Relaxed structures from a DFT study of Hf(NH3)CpCl adsorbed on Hf/N-terminated HfN(100)

They can include metastable forms and reference structures, such as a clean host or a free molecule. Learned potentials proposed many of the starting structures, and made any amorphous part.

A slab (C5ClH8Hf41N41), relaxed in rev-vdW-DF2 with the first 40 atoms held:
96
Lattice="10.1277 0 0 0 10.1277 0 0 0 25" pbc="T T F"
N 0.01 0 6
Hf 5.074 0 6
N 3.048 1.013 6
Hf 8.112 1.013 6
Hf 1.023 2.026 6
N 6.087 2.026 6
Hf 4.061 3.038 6
N 9.125 3.038 6
N 2.035 4.051 6
Hf 7.099 4.051 6
Hf 0.01 5.064 6
N 5.074 5.064 6
Hf 3.048 6.077 6
N 8.112 6.077 6
N 1.023 7.089 6
Hf 6.087 7.089 6
N 4.061 8.102 6
Hf 9.125 8.102 6
Hf 2.035 9.115 6
N 7.099 9.115 6
Hf 0.01 0 8.265
N 5.074 0 8.265
Hf 3.048 1.013 8.265
N 8.112 1.013 8.265
N 1.023 2.026 8.265
Hf 6.087 2.026 8.265
N 4.061 3.038 8.265
Hf 9.125 3.038 8.265
Hf 2.035 4.051 8.265
N 7.099 4.051 8.265
N 0.01 5.064 8.265
Hf 5.074 5.064 8.265
N 3.048 6.077 8.265
Hf 8.112 6.077 8.265
Hf 1.023 7.089 8.265
N 6.087 7.089 8.265
Hf 4.061 8.102 8.265
N 9.125 8.102 8.265
N 2.035 9.115 8.265
Hf 7.099 9.115 8.265
Hf 8.117 0.986 10.538
Hf 1.012 2.016 10.514
Hf 4.058 3.037 10.517
Hf 7.106 4.066 10.524
Hf 10.125 5.085 10.527
Hf 3.039 6.079 10.516
Hf 6.109 7.094 10.524
Hf 2.015 9.113 10.512
N 7.099 9.104 10.55
Hf 5.084 10.121 10.518
N 3.047 1.007 10.553
N 6.088 2.031 10.562
N 9.121 3.037 10.556
N 2.026 4.049 10.557
N 5.072 5.064 10.553
N 8.113 6.084 10.556
N 1.017 7.093 10.58
N 4.057 8.101 10.555
Hf 9.117 8.105 10.642
N 0.009 10.125 10.553
Hf 3.055 1.015 12.699
Hf 6.068 2.041 12.713
Hf 9.127 3.032 12.696
Hf 2.04 4.037 12.703
Hf 5.05 5.063 12.699
Hf 4.057 8.1 12.701
Hf 0.051 0.035 12.8
N 8.101 1.032 12.849
N 1.032 2.047 12.801
N 4.054 3.038 12.847
N 7.083 4.034 12.818
N 0.015 5.047 12.825
Hf 8.087 6.045 12.804
Hf 1.084 7.067 12.776
N 6.049 7.069 12.797
N 2.058 9.111 12.772
Hf 7.016 9.147 12.784
N 5.05 0.007 12.86
N 3.051 6.073 12.859
N 9.129 8.111 12.868
H 7.927 5.05 14.866
Hf 8.896 8.201 15.016
H 7.815 0.706 15.351
C 8.222 5.995 15.363
Cl 0.494 10.093 15.4
H 0.275 5.559 15.82
H 6.19 6.839 15.923
C 9.506 6.124 16.055
C 7.258 6.798 16.118
N 7.804 10.087 16.059
H 6.823 9.908 16.288
H 8.28 0.336 16.891
C 9.299 6.943 17.2
C 7.942 7.334 17.241
H 10.071 7.255 17.901
H 7.508 7.993 17.991

A slab (C5ClH8Hf41N41), relaxed in rev-vdW-DF2 with the first 40 atoms held:
96
Lattice="10.1277 0 0 0 10.1277 0 0 0 25" pbc="T T F"
N 0.01 0 6
Hf 5.074 0 6
N 3.048 1.013 6
Hf 8.112 1.013 6
Hf 1.023 2.026 6
N 6.087 2.026 6
Hf 4.061 3.038 6
N 9.125 3.038 6
N 2.035 4.051 6
Hf 7.099 4.051 6
Hf 0.01 5.064 6
N 5.074 5.064 6
Hf 3.048 6.077 6
N 8.112 6.077 6
N 1.023 7.089 6
Hf 6.087 7.089 6
N 4.061 8.102 6
Hf 9.125 8.102 6
Hf 2.035 9.115 6
N 7.099 9.115 6
Hf 0.01 0 8.265
N 5.074 0 8.265
Hf 3.048 1.013 8.265
N 8.112 1.013 8.265
N 1.023 2.026 8.265
Hf 6.087 2.026 8.265
N 4.061 3.038 8.265
Hf 9.125 3.038 8.265
Hf 2.035 4.051 8.265
N 7.099 4.051 8.265
N 0.01 5.064 8.265
Hf 5.074 5.064 8.265
N 3.048 6.077 8.265
Hf 8.112 6.077 8.265
Hf 1.023 7.089 8.265
N 6.087 7.089 8.265
Hf 4.061 8.102 8.265
N 9.125 8.102 8.265
N 2.035 9.115 8.265
Hf 7.099 9.115 8.265
Hf 8.11 1.004 10.516
Hf 1.024 2.023 10.516
Hf 4.068 3.049 10.518
Hf 7.095 4.074 10.524
N 5.085 5.064 10.55
Hf 10.123 5.07 10.525
Hf 3.075 6.082 10.538
Hf 9.104 8.09 10.527
Hf 2.045 9.104 10.514
Hf 5.076 10.108 10.512
N 3.054 1.012 10.553
N 6.088 2.022 10.555
N 9.124 3.037 10.553
N 2.03 4.053 10.562
N 8.104 6.077 10.557
N 1.024 7.086 10.556
Hf 6.084 7.082 10.641
N 4.064 8.102 10.553
N 7.095 9.11 10.58
N 0.012 10.119 10.557
Hf 0.024 0.005 12.702
Hf 3.046 1.02 12.699
Hf 6.089 2.022 12.701
Hf 9.126 3.015 12.7
Hf 2.02 4.033 12.714
Hf 1.03 7.092 12.696
N 5.078 0.023 12.773
N 1.023 2.019 12.847
N 7.12 4.014 12.797
N 0.026 5.048 12.819
Hf 5.042 4.98 12.784
N 3.029 6.065 12.849
Hf 8.144 6.053 12.804
Hf 4.026 8.143 12.799
N 9.142 8.109 12.824
N 2.014 9.124 12.801
Hf 7.121 9.177 12.776
N 8.116 1.016 12.859
N 4.054 3.015 12.86
N 6.078 7.094 12.867
H 9.149 5.93 14.867
Hf 5.988 6.86 15.015
H 3.359 5.771 15.365
C 8.199 6.211 15.363
Cl 4.091 8.58 15.4
H 8.606 8.397 15.826
H 7.382 4.167 15.918
C 7.41 5.235 16.117
N 4.111 5.764 16.068
C 8.051 7.492 16.057
H 4.298 4.783 16.293
H 3.738 6.237 16.904
C 6.864 5.909 17.241
C 7.237 7.271 17.203
H 6.915 8.037 17.906
H 6.211 5.463 17.989

A slab (C5ClH8Hf41N41), relaxed in rev-vdW-DF2 with the first 40 atoms held:
96
Lattice="10.1277 0 0 0 10.1277 0 0 0 25" pbc="T T F"
N 0.01 0 6
Hf 5.074 0 6
N 3.048 1.013 6
Hf 8.112 1.013 6
Hf 1.023 2.026 6
N 6.087 2.026 6
Hf 4.061 3.038 6
N 9.125 3.038 6
N 2.035 4.051 6
Hf 7.099 4.051 6
Hf 0.01 5.064 6
N 5.074 5.064 6
Hf 3.048 6.077 6
N 8.112 6.077 6
N 1.023 7.089 6
Hf 6.087 7.089 6
N 4.061 8.102 6
Hf 9.125 8.102 6
Hf 2.035 9.115 6
N 7.099 9.115 6
Hf 0.01 0 8.265
N 5.074 0 8.265
Hf 3.048 1.013 8.265
N 8.112 1.013 8.265
N 1.023 2.026 8.265
Hf 6.087 2.026 8.265
N 4.061 3.038 8.265
Hf 9.125 3.038 8.265
Hf 2.035 4.051 8.265
N 7.099 4.051 8.265
N 0.01 5.064 8.265
Hf 5.074 5.064 8.265
N 3.048 6.077 8.265
Hf 8.112 6.077 8.265
Hf 1.023 7.089 8.265
N 6.087 7.089 8.265
Hf 4.061 8.102 8.265
N 9.125 8.102 8.265
N 2.035 9.115 8.265
Hf 7.099 9.115 8.265
Hf 8.092 1.01 10.512
Hf 1.034 2.018 10.518
Hf 4.066 3.011 10.538
Hf 7.089 4.041 10.514
Hf 0.007 5.062 10.516
Hf 3.055 6.091 10.525
Hf 6.074 7.11 10.527
Hf 9.116 8.104 10.516
Hf 2.058 9.12 10.524
N 0.007 -0.001 10.555
Hf 5.067 0.003 10.641
N 3.048 1.002 10.55
N 6.086 2.023 10.554
N 9.124 3.032 10.553
N 2.037 4.057 10.562
N 5.071 5.062 10.556
N 8.103 6.074 10.557
N 1.021 7.09 10.553
N 4.062 8.11 10.557
N 7.094 9.119 10.579
Hf 9.132 3.04 12.699
Hf 2.017 4.066 12.714
Hf 5.077 5.057 12.696
Hf 8.117 6.062 12.702
Hf 1 7.088 12.7
Hf 0.007 10.125 12.701
Hf 2.966 1.045 12.784
N 8.136 1.008 12.772
Hf 6.128 2.061 12.8
N 4.05 3.057 12.849
N 7.109 4.072 12.801
N 0.004 5.063 12.846
N 3.033 6.06 12.819
N 6.093 7.073 12.823
Hf 4.037 8.07 12.805
N 1.998 9.094 12.797
Hf 7.161 9.094 12.776
N 5.079 0.008 12.866
N 1 2.033 12.86
N 9.128 8.098 12.859
H 3.903 7.067 14.868
Hf 4.849 0.097 15.016
Cl 6.569 1.993 15.4
H 3.759 2.725 15.364
C 4.194 8.015 15.362
H 6.382 7.594 15.805
H 2.159 8.842 15.939
C 5.483 8.154 16.045
N 3.752 1.974 16.068
C 3.229 8.808 16.127
H 2.772 1.79 16.297
H 4.228 2.348 16.901
C 5.276 8.967 17.194
C 3.917 9.346 17.247
H 6.051 9.283 17.89
H 3.483 10 18.002
